Relaxed surfaces of HgTiO3 (R-3)

Miller indices refer to the conventional cell with roughly a = 5.3 Å, c = 15.3 Å. A slab's termination, or an adsorbate's site, needn't be the most stable one. Unless it was free, the lattice is the bulk crystal's, which may come from another functional.

A (11-23) slab with H2O added as an adsorbate (H2Hg8O25Ti8), relaxed in r2SCAN+U with the first 14 atoms held:
43
Lattice="5.9354 0 0 2.3742 8.8834 0 0 0 24.6814" pbc="T T F"
O 5.488 1.428 6.067
Hg 6.144 3.289 6.143
O 6.844 5.128 6.074
O 6.289 7.95 6.61
Ti 4.96 0.36 7.408
Ti 6.81 6.358 7.413
O 2.249 7.51 8.105
O 3.604 1.178 8.487
Hg 2.362 2.974 8.561
O 5.38 6.388 8.618
O 0.321 1.131 8.784
O 1.34 4.759 8.799
O 4.669 3.544 8.926
Hg 4.381 8.394 8.854
Ti 5.555 4.864 9.818
Ti 5.07 1.946 10.054
Hg 2.22 7.237 10.511
O 6.088 3.206 10.944
O 4.074 5.595 10.893
O 3.332 2.175 11.001
O 5.021 0.359 11.182
O 4.59 8.242 11.243
O 6.552 5.881 11.301
Hg 2.474 4.209 11.542
Ti 3.205 0.643 12.146
Ti 5.101 6.648 12.357
O 6.056 7.932 13.237
O 3.362 6.718 13.335
O 1.939 1.291 13.359
Hg 6.121 3.107 13.383
Hg 2.389 8.608 13.526
O 4.56 1.576 13.706
O 2.289 3.895 13.742
O 5.323 5.249 13.809
H 6.049 5.5 14.453
Ti 3.138 2.399 14.692
Ti 3.34 5.427 14.909
O 7.464 5.829 15.399
O 3.901 3.793 15.591
Hg 4.508 8.42 16.035
O 2.495 1.462 16.095
O 4.142 6.502 16.118
H 7.273 6.118 16.295

A (11-23) slab with H2O added as an adsorbate (H2Hg8O25Ti8), relaxed in r2SCAN+U with the first 14 atoms held:
43
Lattice="5.9354 0 0 2.3742 8.8834 0 0 0 24.6814" pbc="T T F"
O 5.488 1.428 6.067
Hg 6.144 3.289 6.143
O 6.844 5.128 6.074
O 6.289 7.95 6.61
Ti 4.96 0.36 7.408
Ti 6.81 6.358 7.413
O 2.249 7.51 8.105
O 3.604 1.178 8.487
Hg 2.362 2.974 8.561
O 5.38 6.388 8.618
O 0.321 1.131 8.784
O 1.34 4.759 8.799
O 4.669 3.544 8.926
Hg 4.381 8.394 8.854
Ti 5.562 4.864 9.814
Ti 5.057 1.939 10.044
Hg 2.242 7.227 10.525
O 6.09 3.19 10.932
O 4.071 5.598 10.89
O 3.335 2.187 11.018
O 4.985 0.339 11.153
O 4.575 8.235 11.242
O 6.579 5.846 11.309
Hg 2.49 4.198 11.598
Ti 3.216 0.6 12.124
Ti 5.102 6.578 12.386
O 6.023 7.904 13.248
Hg 6.212 3.087 13.303
O 1.995 1.371 13.352
O 3.384 6.74 13.391
Hg 2.376 8.553 13.606
O 4.648 1.473 13.729
O 5.26 5.125 13.675
O 2.44 3.918 13.868
Ti 3.231 2.299 14.702
Ti 3.712 5.244 14.823
H 6.834 5.671 14.889
O 1.632 5.947 15.475
O 4.12 3.643 15.624
Hg 4.629 8.292 16.019
O 2.574 1.348 16.086
O 4.321 6.361 16.132
H 7.255 5.79 16.372
